Relaxed structures: Ba3LaO4

In Ba3LaO4, a fraction x of the Ba atoms was replaced by Sr. Every composition used one cell of 8 atoms with 3 of these sites, and the atoms and the lattice relaxed.

Ba3LaO4 (C2/m), relaxed in SOGGA (VASP):
{"group": "C2/m", "cell": {"a": 12.586, "b": 3.754, "c": 6.595, "beta": 100.73}, "sites": [["Ba", "2a", 0, 0, 0], ["Ba", "4i", 0.2485, 0.5, 0.2498], ["La", "2d", 0, 0.5, 0.5], ["O", "4i", 0.1083, 0, 0.3956], ["O", "4i", 0.119, 0.5, 0.8432]]}

Ba2SrLaO4 (C2/m), relaxed in PBEsol (our DFT code):
{"group": "C2/m", "cell": {"a": 12.567, "b": 3.706, "c": 6.413, "beta": 99.95}, "sites": [["Ba", "4i", 0.2487, 0.5, 0.2479], ["La", "2d", 0, 0.5, 0.5], ["O", "4i", 0.1067, 0, 0.3792], ["O", "4i", 0.1109, 0.5, 0.8584], ["Sr", "2a", 0, 0, 0]]}

Ba2SrLaO4 (C2/m), relaxed in SOGGA (VASP):
{"group": "C2/m", "cell": {"a": 12.537, "b": 3.697, "c": 6.399, "beta": 99.94}, "sites": [["Ba", "4i", 0.2487, 0.5, 0.2481], ["La", "2d", 0, 0.5, 0.5], ["O", "4i", 0.1068, 0, 0.3798], ["O", "4i", 0.1112, 0.5, 0.8579], ["Sr", "2a", 0, 0, 0]]}

Ba2SrLaO4 (C2/m), relaxed in HSE06 (our DFT code):
{"group": "C2/m", "cell": {"a": 12.668, "b": 3.737, "c": 6.455, "beta": 100.08}, "sites": [["Ba", "4i", 0.2486, 0.5, 0.2484], ["La", "2d", 0, 0.5, 0.5], ["O", "4i", 0.1064, 0, 0.3794], ["O", "4i", 0.1104, 0.5, 0.8582], ["Sr", "2a", 0, 0, 0]]}

BaSr2LaO4 (Cm), relaxed in PBEsol (our DFT code):
{"group": "Cm", "cell": {"a": 12.201, "b": 3.664, "c": 6.382, "beta": 100.44}, "sites": [["Ba", "2a", 0.2483, 0.5, 0.2475], ["La", "2a", 0.4978, 0, 0.5019], ["O", "2a", 0.1091, 0, 0.3939], ["O", "2a", 0.1211, 0.5, 0.8474], ["O", "2a", 0.3828, 0.5, 0.6346], ["O", "2a", 0.3876, 0, 0.1233], ["Sr", "2a", 0.0018, 0, 0.9998], ["Sr", "2a", 0.2516, 0, 0.7516]]}

BaSr2LaO4 (Cm), relaxed in SOGGA (VASP):
{"group": "Cm", "cell": {"a": 12.184, "b": 3.658, "c": 6.371, "beta": 100.43}, "sites": [["Ba", "2a", 0.2482, 0.5, 0.2476], ["La", "2a", 0.4978, 0, 0.5018], ["O", "2a", 0.1089, 0, 0.394], ["O", "2a", 0.121, 0.5, 0.8472], ["O", "2a", 0.3831, 0.5, 0.6334], ["O", "2a", 0.3873, 0, 0.1245], ["Sr", "2a", 0.0021, 0, 0], ["Sr", "2a", 0.2516, 0, 0.7515]]}

BaSr2LaO4 (Cm), relaxed in HSE06 (our DFT code):
{"group": "Cm", "cell": {"a": 12.297, "b": 3.692, "c": 6.424, "beta": 100.53}, "sites": [["Ba", "2a", 0.2481, 0.5, 0.2485], ["La", "2a", 0.4975, 0, 0.5015], ["O", "2a", 0.1083, 0, 0.3941], ["O", "2a", 0.121, 0.5, 0.846], ["O", "2a", 0.3828, 0.5, 0.6356], ["O", "2a", 0.3887, 0, 0.1233], ["Sr", "2a", 0.0018, 0, 0.9996], ["Sr", "2a", 0.2516, 0, 0.7514]]}

Sr3LaO4 (C2/m), relaxed in PBEsol (our DFT code):
{"group": "C2/m", "cell": {"a": 11.987, "b": 3.612, "c": 6.262, "beta": 100.31}, "sites": [["La", "2d", 0, 0.5, 0.5], ["O", "4i", 0.1212, 0, 0.3795], ["O", "4i", 0.1228, 0.5, 0.8656], ["Sr", "2a", 0, 0, 0], ["Sr", "4i", 0.2485, 0.5, 0.2483]]}

Sr3LaO4 (C2/m), relaxed in SOGGA (VASP):
{"group": "C2/m", "cell": {"a": 11.975, "b": 3.61, "c": 6.258, "beta": 100.3}, "sites": [["La", "2d", 0, 0.5, 0.5], ["O", "4i", 0.1206, 0, 0.3803], ["O", "4i", 0.1226, 0.5, 0.8647], ["Sr", "2a", 0, 0, 0], ["Sr", "4i", 0.2484, 0.5, 0.2483]]}

Sr3LaO4 (C2/m), relaxed in HSE06 (our DFT code):
{"group": "C2/m", "cell": {"a": 12.094, "b": 3.629, "c": 6.303, "beta": 100.5}, "sites": [["La", "2d", 0, 0.5, 0.5], ["O", "4i", 0.1222, 0.5, 0.8651], ["O", "4i", 0.1227, 0, 0.3777], ["Sr", "2a", 0, 0, 0], ["Sr", "4i", 0.2484, 0.5, 0.2492]]}
